Relaxed point defects in BiIn2O2F5 (Cmc21)

Each is one defect in a periodic cell, named by the atoms that it adds and removes. Nearby atoms may have rearranged, and its site needn't be the most stable one. Unless it was free, the lattice is the bulk crystal's, which may come from another functional.

One interstitial H atom (Bi8F40HIn16O16, charge +1), loosely relaxed in r2SCAN+rVV10:
81
Lattice="-8.5052 -2.6881 -5.6476 8.5052 2.6881 -5.6476 0 -10.7523 0" pbc="T T T"
F 0.01 -6.091 -11.026
F -0.036 -0.66 -11.034
Bi 0.017 -9.32 -10.302
Bi 0.033 -3.989 -10.296
F -2.074 -4.842 -9.903
F 2.066 0.53 -9.898
F -1.409 -7.574 -9.273
F 1.404 -7.57 -9.28
F -1.35 -2.218 -9.27
F 1.392 -2.19 -9.292
O -4.463 -10.785 -8.265
F -0.139 -10.203 -8.305
O 4.056 -8.084 -8.217
O -4.497 -5.396 -8.179
O 4.416 -5.392 -8.168
F 0.064 -4.727 -8.213
O -4.05 -2.735 -8.168
O 4.031 -2.695 -8.162
O 4.482 -0.027 -8.201
O -3.985 -8.064 -8.146
Bi -0.044 -6.818 -7.467
Bi 0.011 -1.489 -7.446
F -2.139 -11.349 -7.168
F -2.101 -5.915 -7.137
F 2.09 -0.581 -7.142
In 3.297 -9.581 -6.859
F 2.087 -5.977 -6.941
In -5.193 -12.237 -6.768
In 5.233 -6.801 -6.78
In -3.302 -9.554 -6.75
In -5.175 -6.858 -6.734
In -3.345 -4.185 -6.732
In 3.336 -4.144 -6.721
In 5.187 -1.443 -6.741
F 1.322 -8.712 -6.591
F -1.39 -8.615 -6.484
F -7.103 -5.904 -6.466
F 7.137 -5.878 -6.491
F -1.416 -3.25 -6.464
F -7.108 -11.287 -6.445
F 1.41 -3.245 -6.443
F 7.092 -0.509 -6.436
H 2.842 -7.278 -6.069
O 3.556 -7.778 -5.603
O -4.47 -10.765 -5.409
F -0.056 -6.078 -5.373
O -4.059 -2.698 -5.361
F -0.025 -0.645 -5.41
O 4.467 0.163 -5.365
O -4.012 -8.078 -5.349
O -4.482 -5.392 -5.344
O 4.503 -5.336 -5.333
O 4.036 -2.608 -5.35
Bi -0.004 -9.326 -4.635
F 6.171 -7.588 -4.559
Bi -0.029 -3.969 -4.624
F -2.095 -10.229 -4.306
F -6.397 -7.57 -4.306
F -2.108 -4.859 -4.26
F 2.084 -4.815 -4.257
F 2.071 0.521 -4.29
In -5.171 -9.316 -3.966
In -3.316 -1.236 -3.962
In -3.347 -6.608 -3.906
In -5.193 -3.929 -3.926
In 5.195 -3.877 -3.915
In 3.286 -1.213 -3.916
In 3.31 -6.512 -3.818
In 5.259 1.392 -3.831
F -1.437 -7.567 -3.594
F 1.394 -7.521 -3.631
F -1.404 -2.174 -3.644
F 1.364 -2.154 -3.639
F -0.011 -10.096 -2.576
F -0.014 -4.692 -2.546
Bi -0.021 -6.793 -1.815
Bi -0.016 -1.435 -1.809
F -2.123 -11.264 -1.467
F 2.113 -5.917 -1.486
F 2.066 -0.526 -1.452
F -2.093 -5.893 -1.42

One interstitial H atom (Bi8F40HIn16O16, charge -1), loosely relaxed in r2SCAN+rVV10:
81
Lattice="-8.5052 -2.6881 -5.6476 8.5052 2.6881 -5.6476 0 -10.7523 0" pbc="T T T"
F 0.014 -6.049 -11.118
F 0.004 -1.563 -10.77
Bi 0.009 -3.872 -10.356
Bi -0.007 -9.276 -10.321
F -1.436 -7.44 -9.274
F 1.434 -7.433 -9.273
F -1.542 -2.362 -9.086
F 1.541 -2.365 -9.081
F -0.003 -10.201 -8.272
O -4.471 -10.736 -8.198
O -4.019 -8.054 -8.205
O 4.028 -8.048 -8.2
O -4.469 -5.359 -8.194
O 4.473 -5.355 -8.203
F 0.007 -4.651 -8.234
O -4.094 -2.672 -8.183
O 4.076 -2.678 -8.183
O 4.458 0.012 -8.188
Bi -0.002 -6.712 -7.488
Bi -0.002 -1.488 -7.473
F -2.107 -11.284 -7.118
F 2.098 -5.858 -7.09
F -2.098 -5.849 -7.099
F 2.095 -0.527 -7.111
In -3.314 -9.521 -6.773
In 3.335 -9.525 -6.754
In -5.171 -6.845 -6.768
In 5.143 -6.809 -6.757
In -3.342 -4.12 -6.76
In 3.311 -4.118 -6.777
In 5.199 -1.468 -6.755
In -5.174 -12.184 -6.743
F -1.403 -8.569 -6.583
F 1.423 -8.562 -6.575
F -7.08 -5.95 -6.532
F 7.1 -0.568 -6.537
F -7.056 -11.167 -6.424
F 7.04 -5.796 -6.431
F -1.416 -3.204 -6.397
F 1.391 -3.202 -6.399
O -4.462 -10.723 -5.365
O -3.994 -8.036 -5.385
O 4.028 -8.038 -5.357
F -0.008 -5.924 -5.422
O -4.47 -5.353 -5.367
O 4.441 -5.342 -5.37
O -4.039 -2.656 -5.352
O 4.005 -2.656 -5.379
F -0.004 -0.686 -5.421
O 4.494 0.019 -5.364
Bi 0.004 -9.309 -4.753
Bi -0.006 -3.852 -4.548
F -2.085 -10.197 -4.356
F 6.491 -7.647 -4.373
F -6.385 -7.529 -4.365
F -6.504 -2.275 -4.377
F 6.4 -2.161 -4.377
F 2.096 0.556 -4.374
F -2.098 -4.803 -4.228
F 2.089 -4.803 -4.233
In -5.161 -9.249 -3.954
In 5.16 -3.872 -3.95
In -3.301 -6.57 -3.944
In 3.304 -6.565 -3.928
In -5.174 -3.91 -3.919
In -3.309 -1.197 -3.924
In 3.302 -1.203 -3.944
In 5.172 1.465 -3.921
F -1.394 -7.533 -3.734
F 1.399 -7.535 -3.739
F -1.417 -2.112 -3.621
F 1.406 -2.105 -3.621
F 0.015 -9.915 -2.694
F 0.004 -4.743 -2.55
Bi 0 -6.823 -1.845
Bi -0.003 -1.238 -1.649
F -2.152 -11.241 -1.47
F -2.093 -5.931 -1.507
F 2.12 -5.931 -1.529
F 2.125 -0.496 -1.429
H -0.023 -10.38 -0.535

One interstitial H atom (Bi8F40HIn16O16, atomic moments summing to 0.7 μB), loosely relaxed in r2SCAN+rVV10:
81
Lattice="-8.5052 -2.6881 -5.6476 8.5052 2.6881 -5.6476 0 -10.7523 0" pbc="T T T"
F 0.009 -5.941 -11.051
F -0.008 -1.177 -10.858
Bi -0.006 -9.488 -10.44
Bi 0.005 -3.871 -10.22
F -1.425 -7.49 -9.344
F 1.437 -7.496 -9.332
F -1.489 -2.254 -9.123
F 1.475 -2.248 -9.129
F -0.007 -10.217 -8.277
O -4.471 -10.757 -8.18
O -4.014 -8.073 -8.194
O 4.052 -8.076 -8.184
O -4.494 -5.38 -8.19
O 4.473 -5.382 -8.187
F 0.007 -4.698 -8.202
O -4.095 -2.703 -8.17
O 4.053 -2.701 -8.177
O 4.488 -0.004 -8.183
Bi 0 -6.818 -7.587
Bi -0.003 -1.446 -7.413
F -2.097 -5.907 -7.155
F -2.101 -11.288 -7.057
F 2.084 -5.917 -7.13
F 2.103 -0.527 -7.074
In -3.326 -9.537 -6.765
In 3.336 -9.535 -6.767
In -5.151 -6.847 -6.758
In -3.333 -4.162 -6.765
In 3.317 -4.166 -6.761
In -5.165 -12.216 -6.722
In 5.159 -6.838 -6.742
In 5.157 -1.471 -6.739
F -7.016 -11.113 -6.451
F -1.371 -8.615 -6.505
F 1.373 -8.618 -6.512
F -7.105 -5.889 -6.476
F 7.024 -5.745 -6.469
F 7.098 -0.505 -6.469
F -1.415 -3.243 -6.443
F 1.41 -3.234 -6.432
F -0.013 -6.07 -5.47
O -4.006 -8.059 -5.369
O 4 -8.064 -5.361
O -4.474 -5.374 -5.362
O 4.443 -5.37 -5.357
O -4.005 -2.684 -5.35
O 4.009 -2.681 -5.358
F 0.003 -0.593 -5.384
O 4.454 0.002 -5.351
O -4.424 -10.746 -5.344
Bi 0.004 -9.227 -4.728
Bi -0.007 -3.989 -4.667
F 6.416 -7.625 -4.374
F -6.425 -2.242 -4.37
F -6.401 -7.508 -4.3
F -2.084 -4.868 -4.278
F 2.066 -4.867 -4.277
F 6.407 -2.122 -4.301
F -2.027 -10.2 -4.214
F 2.042 0.546 -4.23
In -5.167 -9.276 -3.934
In -3.319 -6.602 -3.925
In 3.318 -6.593 -3.922
In -5.153 -3.92 -3.92
In 5.176 -3.888 -3.94
In -3.278 -1.21 -3.925
In 3.277 -1.219 -3.932
In 5.143 1.447 -3.914
F -1.386 -7.511 -3.655
F 1.388 -7.513 -3.66
F -1.383 -2.18 -3.631
F 1.378 -2.18 -3.629
F -0.004 -4.636 -2.552
F 0.009 -9.838 -2.463
Bi 0 -6.727 -1.796
Bi 0 -1.567 -1.734
F -2.035 -11.22 -1.453
F -2.081 -5.851 -1.465
F 2.096 -5.853 -1.488
H 0.002 -9.783 -1.406
F 2.018 -0.47 -1.427
